Crystal record: Sr3Mn2O5 (Immm)

Sr3Mn2O5 was derived from Sr3Cu2O5 (Immm; itself a constructed crystal) by replacing Cu by Mn.

How was it computed?
Structure relaxed by r2SCAN in the program VASP. Relaxed separately: PBEsol (VASP) and the machine-learned potential MACE-MPA-0.

Computing times, on virtual CPUs of a shared Intel Xeon server
Method | k-points | One run
r2SCAN (VASP) | 9×9×9 | not given
PBEsol (VASP) | 9×9×9 | not given
SCAN+rVV10 (VASP) | 9×9×9 | not given
HSE06 (VASP) | 5×5×5 | not given
MACE-MPA-0 | n/a | under 1 s on 1 CPU
PBEsol+DMFT (w2dynamics) | 10×10×10 | 16 min on 8 CPUs
One run is the wall time to compute the 10-atom cell from scratch, at fixed geometry with those k-points, plus any analysis of its bands, orbitals and charges, which differs between methods. DMFT's k-points and times are for primitive cells, which can have fewer atoms, and one run covers its bands and all the iterations of its loop.

A machine-learned potential finds that this structure, once disturbed, distorts and gains at least 6 meV per atom. The formation energy's elemental references include antiferromagnetic fcc Mn. The density of states is a broadened average over interpolated bands, and can be 20% or more from the value at the Fermi level itself. The spins were started parallel, and another order may lie lower.

Where are the atoms?
Orthorhombic, Immm (No. 71), with a = 3.572 Å, b = 3.900 Å, c = 20.492 Å
O 2c (0, 0, 1/2), 4i (0, 0, 0.3093), 4j (1/2, 0, 0.0953)
Mn 4i (0, 0, 0.4043)
Sr 2a (0, 0, 0), 4i (0, 0, 0.1860)

What is known of its stability?
At 0 K, MACE-MPA-0 finds no imaginary vibration in a supercell of 40 atoms.

What does the calculation predict?
Property | Method and value
Formation energy (eV/atom) | r2SCAN gives −2.620, PBEsol gives −2.354
Spin moment per atom (μB) | r2SCAN gives 0.69, PBEsol gives 0.67
Volume per atom (Å³) | r2SCAN gives 14.27, PBEsol gives 13.86, MACE-MPA-0 gives 15.47
Bulk modulus (GPa) | MACE-MPA-0 gives 73
Density of states at E_F (states/eV per atom) | r2SCAN gives 0.13, PBEsol gives 0.17

It has no band gap in r2SCAN, and the states at the Fermi level are mainly Mn d. Dynamical mean-field theory (PBEsol+DMFT in w2dynamics; U = 6.8 eV and J = 0.76 eV on Mn d; a static U of 8 eV on O p) describes the paramagnet at 600 K. Such results depend on U and J, and some true Mott insulators stay metals. The paramagnet is a bad metal with frozen moments, and no quasiparticles at the Fermi level. It has unscreened d moments of up to 4.6 μB.